Relaxed point defects in SrSnS2 (P21/c)

Each is one defect in a periodic cell, named by the atoms that it adds and removes. Nearby atoms may have rearranged, and its site needn't be the most stable one. Unless it was free, the lattice is the bulk crystal's, which may come from another functional.

One interstitial H atom (HS32Sn16Sr16, charge +1), loosely relaxed in r2SCAN+rVV10:
65
Lattice="11.8924 0 1.3091 5.6833 0 -11.2586 5.9462 11.7504 0.6545" pbc="T T T"
Sn 7.124 1.366 -11.078
Sr 13.1 7.349 -10.376
Sn 13.12 1.464 -10.234
S 13.076 4.389 -9.92
Sr 19.044 7.368 -9.732
S 19.497 10.303 -9.709
S 19.02 4.438 -9.29
S 10.221 10.203 -8.313
Sn 7.182 4.602 -8.039
Sr 10.149 1.446 -7.854
S 7.083 1.492 -7.949
Sn 10.264 7.28 -7.937
S 9.711 4.373 -7.841
S 16.158 10.227 -7.662
S 13.651 7.351 -7.414
Sr 13.127 10.243 -7.376
Sr 16.048 1.442 -7.271
Sn 13.132 4.524 -7.327
Sn 16.193 7.281 -7.292
S 15.663 4.376 -7.192
S 13.073 1.474 -7.092
S 19.606 7.355 -6.765
Sr 19.066 10.257 -6.728
H 6.808 1.519 -6.576
S 3.907 1.49 -5.578
S 10.313 7.403 -5.35
Sr 7.301 7.35 -5.086
Sn 10.318 10.341 -4.962
Sr 10.32 4.46 -4.876
S 9.821 1.547 -4.837
S 16.267 7.403 -4.694
S 7.283 4.392 -4.556
Sn 7.367 1.62 -4.458
Sn 13.256 1.398 -4.395
Sr 13.244 7.363 -4.419
S 13.68 10.3 -4.394
Sn 16.213 10.295 -4.296
Sr 16.236 4.423 -4.235
S 13.228 4.402 -3.982
S 19.653 10.276 -3.779
Sr 4.314 1.443 -2.555
S 3.93 4.373 -2.551
S 10.366 10.227 -2.361
S 7.853 7.364 -2.117
Sr 7.33 10.264 -2.108
Sn 7.342 4.633 -1.964
Sn 10.407 7.29 -1.977
Sr 10.358 1.456 -1.897
S 9.866 4.39 -1.878
S 7.31 1.485 -1.815
S 16.308 10.22 -1.693
S 13.792 7.347 -1.455
Sn 13.286 4.536 -1.396
Sr 13.272 10.242 -1.416
Sn 16.335 7.283 -1.329
S 13.251 1.466 -1.096
S 4.495 7.405 -0.044
S 3.99 1.493 0.415
Sr 4.453 4.427 0.429
S 10.435 7.41 0.608
S 7.869 10.281 0.866
S 9.951 1.522 1.048
Sn 10.426 10.347 0.997
Sr 10.427 4.451 1.084
Sn 16.365 10.293 1.653

One interstitial H atom (HS32Sn16Sr16, charge -1), relaxed in r2SCAN+rVV10:
65
Lattice="11.8924 0 1.3091 5.6833 0 -11.2586 5.9462 11.7504 0.6545" pbc="T T T"
Sn 7.179 1.392 -10.939
Sr 13.089 7.377 -10.382
Sn 13.047 1.356 -10.343
H 5.58 0.104 -10.245
S 13.101 4.444 -9.938
Sr 19.093 7.446 -9.715
S 19.573 10.376 -9.666
Sn 22.29 10.659 -9.353
S 19.072 4.539 -9.298
S 10.119 10.095 -8.089
Sn 7.191 4.542 -8.035
Sr 10.209 1.458 -7.877
S 9.723 4.359 -7.853
Sn 10.211 7.311 -7.931
S 7.187 1.487 -7.651
S 16.179 10.247 -7.651
Sn 13.139 4.471 -7.368
S 13.625 7.4 -7.406
Sr 13.123 10.314 -7.421
Sr 16.176 1.41 -7.276
Sn 16.166 7.288 -7.288
S 15.681 4.361 -7.208
S 13.137 1.505 -6.987
S 19.549 7.357 -6.718
Sr 19.049 10.277 -6.694
S 3.87 1.467 -5.569
S 10.288 7.352 -5.321
Sn 7.26 1.387 -5.037
Sr 7.264 7.325 -5.044
S 9.806 1.479 -4.891
Sr 10.287 4.404 -4.894
Sn 10.3 10.302 -4.931
S 16.24 7.368 -4.69
S 7.267 4.367 -4.625
Sn 13.216 1.407 -4.362
Sr 13.225 7.33 -4.417
S 13.706 10.258 -4.427
Sr 16.239 4.399 -4.251
Sn 16.252 10.332 -4.281
S 13.218 4.368 -3.974
S 19.644 10.252 -3.731
Sr 4.401 1.431 -2.585
S 3.931 4.337 -2.57
S 10.392 10.217 -2.305
S 7.851 7.363 -2.096
Sr 7.342 10.273 -2.068
Sn 7.341 4.448 -2.026
Sn 10.394 7.287 -1.959
Sr 10.35 1.448 -1.927
S 9.881 4.368 -1.906
S 7.328 1.487 -1.71
S 16.34 10.234 -1.696
Sn 13.288 4.429 -1.369
S 13.793 7.364 -1.447
Sr 13.337 10.281 -1.402
Sn 16.335 7.245 -1.278
S 13.269 1.472 -1.053
S 4.511 7.314 -0.042
S 4.15 1.459 0.399
Sr 4.494 4.41 0.417
S 10.447 7.385 0.623
S 7.984 10.325 0.87
S 9.901 1.582 1.021
Sn 10.531 10.4 1.007
Sr 10.459 4.454 1.074

One interstitial H atom (HS32Sn16Sr16, atomic moments summing to 0.6 μB), relaxed in r2SCAN+rVV10:
65
Lattice="11.8924 0 1.3091 5.6833 0 -11.2586 5.9462 11.7504 0.6545" pbc="T T T"
Sn 7.272 1.308 -10.995
H 5.716 0.423 -10.423
Sr 13.084 7.359 -10.378
Sn 13.006 1.382 -10.34
S 13.069 4.409 -9.918
Sr 19.075 7.368 -9.714
S 19.562 10.322 -9.712
S 19.014 4.397 -9.261
S 10.221 10.212 -8.228
Sn 7.184 4.488 -7.991
Sn 10.234 7.278 -7.934
Sr 10.226 1.453 -7.841
S 9.723 4.374 -7.842
S 7.194 1.498 -7.659
S 16.216 10.226 -7.649
S 13.651 7.384 -7.414
Sr 13.173 10.294 -7.393
Sn 13.128 4.497 -7.336
Sn 16.197 7.27 -7.275
Sr 16.156 1.456 -7.22
S 15.667 4.377 -7.184
S 13.127 1.508 -6.939
S 19.585 7.368 -6.746
Sr 19.108 10.29 -6.724
S 3.865 1.482 -5.535
S 10.302 7.372 -5.332
Sr 7.28 7.325 -5.072
Sn 7.264 1.402 -5.034
S 9.805 1.486 -4.87
Sr 10.281 4.414 -4.872
Sn 10.309 10.311 -4.948
S 16.251 7.377 -4.684
S 7.26 4.367 -4.613
Sr 13.234 7.327 -4.427
S 13.712 10.256 -4.428
Sn 13.213 1.409 -4.345
Sn 16.26 10.322 -4.286
Sr 16.227 4.414 -4.216
S 13.208 4.372 -3.953
S 19.654 10.253 -3.763
Sr 4.408 1.436 -2.581
S 3.91 4.347 -2.537
S 10.387 10.218 -2.335
S 7.845 7.358 -2.103
Sr 7.347 10.264 -2.1
Sn 7.323 4.476 -2.02
Sn 10.386 7.281 -1.972
Sr 10.329 1.451 -1.909
S 9.863 4.37 -1.885
S 7.306 1.486 -1.681
S 16.333 10.227 -1.689
Sn 13.271 4.517 -1.361
S 13.793 7.354 -1.45
Sr 13.318 10.275 -1.433
Sn 16.343 7.256 -1.287
S 13.237 1.453 -0.96
S 4.503 7.352 -0.036
S 4.159 1.444 0.437
Sr 4.471 4.419 0.431
S 10.442 7.383 0.623
S 7.989 10.303 0.868
Sn 10.536 10.304 1.01
S 9.85 1.548 1.069
Sr 10.413 4.439 1.086
Sn 16.459 10.589 1.764
